Relaxed structures: Pnma Sb2S3(100) on Pnma SrTa2O6(001)

2 cells of Sb2S3(100) on 1 of SrTa2O6(001), with [010] along [010]; the film is strained by −0.7% and −1.9% in the plane and +1.4% along its normal. The learned potential PET-MAD placed the film on the substrate, for up to three pairs of terminations. DFT then relaxed up to 6 Å on each side of the interface, with the rest of the substrate held and the rest of the film rigid, and the same atoms of each slab alone.

The interface (84 O, 48 S, 32 Sb, 14 Sr and 28 Ta atoms), relaxed in r2SCAN+rVV10:
206
Lattice="7.6219 0 0 0 11.0044 0 0 0 56" pbc="T T F"
O 3.934 0.218 6.698
O 7.494 0.217 6.699
O 1.905 9.257 7.01
O 3.982 3.354 7.147
O 7.449 3.351 7.145
O 5.716 9.223 7.535
Ta 0.06 9.558 7.668
Ta 3.753 9.558 7.669
Ta 3.825 1.732 7.926
Ta 7.607 1.731 7.925
Sr 1.907 5.902 7.852
O 1.904 1.527 8.033
Sr 5.717 4.84 8.133
O 5.715 1.452 8.495
O 0.263 7.701 8.488
O 3.546 7.703 8.488
O 0.224 10.488 9.21
O 3.588 10.488 9.211
O 0.261 5.182 9.396
O 3.55 5.183 9.396
O 5.716 6.854 9.842
O 0.241 2.304 9.893
O 3.566 2.304 9.893
Ta 3.864 7.095 10.378
Ta 7.575 7.096 10.379
O 5.717 3.938 10.492
Sr 5.716 10.75 10.462
O 1.906 7.097 10.667
Sr 1.905 0.522 10.78
Ta 0.034 3.92 10.854
Ta 3.782 3.919 10.853
O 1.906 4.041 11.425
O 4.197 8.655 11.414
O 7.237 8.655 11.413
O 4.046 5.788 11.841
O 7.387 5.788 11.841
O 4.075 0.266 12.214
O 7.357 0.266 12.214
O 1.905 9.575 12.649
O 4.194 3.161 12.657
O 7.239 3.161 12.657
Sr 1.905 5.937 13.224
Ta 0.03 9.436 13.226
Ta 3.781 9.436 13.226
O 1.905 1.617 13.255
O 5.716 9.388 13.621
Ta 3.841 1.568 13.65
Ta 7.592 1.568 13.65
Sr 5.716 5.067 13.652
O 5.716 1.429 14.227
O 0.383 7.843 14.22
O 3.428 7.843 14.22
O 0.264 10.739 14.662
O 3.547 10.739 14.662
O 0.264 5.237 15.018
O 3.547 5.237 15.018
O 0.383 2.341 15.461
O 3.428 2.341 15.461
O 5.716 6.931 15.453
Ta 3.841 7.07 16.03
Ta 7.592 7.07 16.03
Sr 5.716 10.569 16.028
O 5.716 3.886 16.059
O 1.905 7.119 16.425
Sr 1.905 0.435 16.457
Ta 0.03 3.934 16.454
Ta 3.781 3.934 16.454
O 1.905 4.073 17.032
O 4.194 8.664 17.024
O 7.239 8.664 17.024
O 4.075 5.768 17.466
O 7.357 5.768 17.466
O 4.075 0.266 17.822
O 7.357 0.266 17.822
O 4.194 3.161 18.265
O 7.239 3.161 18.265
O 1.905 9.575 18.257
Sr 1.905 5.937 18.832
Ta 0.03 9.436 18.834
Ta 3.781 9.436 18.834
O 1.905 1.617 18.864
O 5.716 9.388 19.229
Ta 3.841 1.568 19.259
Ta 7.592 1.568 19.259
Sr 5.716 5.067 19.261
O 5.716 1.429 19.836
O 0.383 7.843 19.828
O 3.428 7.843 19.828
O 0.264 10.739 20.27
O 3.547 10.739 20.27
O 0.254 5.244 20.642
O 3.557 5.244 20.642
O 0.396 2.362 21.064
O 3.416 2.362 21.064
O 5.716 6.966 21.082
Ta 3.837 7.09 21.644
Ta 7.596 7.09 21.644
O 5.716 3.897 21.703
Sr 5.716 10.49 21.652
Sr 1.905 0.314 22.012
O 1.905 7.097 22.042
Ta 0.04 3.936 22.076
Ta 3.771 3.936 22.076
O 4.104 8.693 22.616
O 7.329 8.693 22.616
O 1.906 4.117 22.659
O 4.075 5.801 23.098
O 7.358 5.801 23.098
O 4.051 0.422 23.257
O 7.382 0.422 23.257
O 4.177 3.258 23.923
O 7.256 3.258 23.924
O 1.906 9.588 23.947
Sr 1.905 6.114 24.443
Ta 0.024 9.307 24.54
Ta 3.787 9.307 24.54
O 1.906 1.736 24.618
O 5.716 9.488 24.581
Ta 3.842 1.493 24.717
Ta 7.591 1.494 24.717
Sr 5.716 5.156 24.765
O 0.223 7.708 25.345
O 3.589 7.708 25.346
O 5.716 1.523 25.383
O 0.198 10.827 25.798
O 3.613 10.827 25.797
S 0.062 2.596 27.246
S 3.75 2.597 27.246
Sb 5.717 0.981 27.649
Sb 1.905 0.79 27.915
S 1.906 5.512 27.898
S 5.717 5.503 27.926
S 0.021 10.121 29.124
S 3.79 10.121 29.126
Sb 0.02 4.487 29.239
Sb 3.792 4.485 29.238
Sb 5.717 8.087 29.909
Sb 1.905 8.19 29.891
S 5.717 1.875 30.119
S 1.906 1.889 30.174
S 3.828 6.631 30.903
S 7.605 6.629 30.903
Sb 3.837 0.297 31.307
Sb 7.599 0.292 31.307
S 1.906 9.428 32.008
S 5.717 9.42 31.984
S 3.807 3.958 32.986
S 7.617 3.958 32.986
Sb 1.904 5.679 33.658
Sb 5.715 5.679 33.658
S 1.911 1.205 33.919
S 5.721 1.205 33.919
S 3.807 7.445 34.806
S 7.618 7.445 34.806
Sb 0.004 2.462 35.045
Sb 3.815 2.462 35.045
Sb 1.901 9.667 35.676
Sb 5.712 9.667 35.676
S 1.903 4.671 35.912
S 5.714 4.671 35.912
S 3.808 10.887 36.83
S 7.619 10.887 36.83
Sb 3.808 6.453 37.074
Sb 7.619 6.453 37.074
S 1.9 8.176 37.742
S 5.711 8.176 37.742
S 0.002 2.66 38.779
S 3.813 2.66 38.779
Sb 1.905 0.95 39.461
Sb 5.716 0.95 39.461
S 1.899 5.422 39.715
S 5.71 5.422 39.715
S 0.001 10.194 40.635
S 3.812 10.194 40.635
Sb 3.805 4.161 40.834
Sb 7.616 4.161 40.834
Sb 1.906 7.969 41.493
Sb 5.717 7.969 41.493
S 1.908 1.953 41.719
S 5.719 1.953 41.719
S 0 6.727 42.62
S 3.811 6.727 42.62
Sb 0.002 0.189 42.891
Sb 3.813 0.189 42.891
S 1.91 9.465 43.55
S 5.721 9.465 43.55
S 0 3.924 44.539
S 3.811 3.924 44.539
Sb 1.908 5.696 45.233
Sb 5.719 5.696 45.233
S 1.908 1.161 45.567
S 5.719 1.161 45.567
S 0.008 7.4 46.382
S 3.819 7.4 46.382
Sb 0.003 2.531 46.621
Sb 3.814 2.531 46.621
Sb 1.911 9.872 47.377
Sb 5.722 9.872 47.377
S 1.908 4.631 47.458
S 5.719 4.631 47.458
S 0.006 10.984 48.591
S 3.817 10.984 48.591
Sb 0.003 6.499 48.655
Sb 3.814 6.499 48.655
S 1.909 8.131 49.362
S 5.72 8.131 49.362

The strained slab of Pnma Sb2S3(100) alone (48 S and 32 Sb atoms), relaxed in r2SCAN+rVV10:
80
Lattice="7.6219 0 0 0 11.0044 0 0 0 35.84" pbc="T T F"
S 3.808 2.679 6.824
S 7.618 2.68 6.826
Sb 1.901 1.046 7.542
Sb 5.714 1.044 7.543
S 1.899 5.534 7.599
S 5.711 5.533 7.6
S 0.001 10.187 8.729
S 3.808 10.186 8.729
Sb 3.805 4.409 8.799
Sb 7.617 4.411 8.801
Sb 1.905 8.071 9.573
Sb 5.714 8.072 9.572
S 1.906 1.947 9.811
S 5.717 1.947 9.812
S 3.808 6.712 10.625
S 7.619 6.712 10.624
Sb 3.806 0.24 10.954
Sb 7.618 0.239 10.955
S 1.904 9.472 11.648
S 5.716 9.469 11.649
S 3.809 4.015 12.64
S 7.62 4.015 12.64
Sb 1.907 5.736 13.312
Sb 5.718 5.736 13.312
S 1.913 1.262 13.574
S 5.724 1.262 13.574
S 3.81 7.502 14.461
S 7.621 7.502 14.461
Sb 0.007 2.518 14.699
Sb 3.818 2.518 14.699
Sb 1.904 9.724 15.33
Sb 5.715 9.724 15.33
S 1.906 4.728 15.566
S 5.717 4.728 15.566
S 0 10.944 16.484
S 3.811 10.944 16.484
Sb 0 6.51 16.728
Sb 3.811 6.51 16.728
S 1.903 8.233 17.396
S 5.714 8.233 17.396
S 0.004 2.716 18.433
S 3.816 2.716 18.433
Sb 1.908 1.007 19.115
Sb 5.719 1.007 19.115
S 1.902 5.479 19.369
S 5.713 5.479 19.369
S 0.004 10.251 20.289
S 3.815 10.251 20.289
Sb 3.808 4.218 20.489
Sb 7.619 4.218 20.489
Sb 1.909 8.025 21.147
Sb 5.72 8.025 21.147
S 1.911 2.01 21.374
S 5.722 2.01 21.374
S 0.003 6.784 22.274
S 3.814 6.784 22.274
Sb 0.005 0.246 22.545
Sb 3.816 0.246 22.545
S 1.913 9.522 23.204
S 5.724 9.522 23.204
S 0.003 3.981 24.193
S 3.814 3.981 24.193
Sb 1.911 5.753 24.887
Sb 5.722 5.753 24.887
S 1.911 1.218 25.221
S 5.722 1.218 25.221
S 0.011 7.457 26.036
S 3.822 7.457 26.036
Sb 0.006 2.587 26.275
Sb 3.817 2.587 26.275
Sb 1.914 9.929 27.032
Sb 5.725 9.929 27.032
S 1.911 4.688 27.112
S 5.722 4.688 27.112
S 0.009 0.037 28.245
S 3.82 0.037 28.245
Sb 0.006 6.556 28.309
Sb 3.817 6.556 28.309
S 1.912 8.188 29.016
S 5.722 8.188 29.016
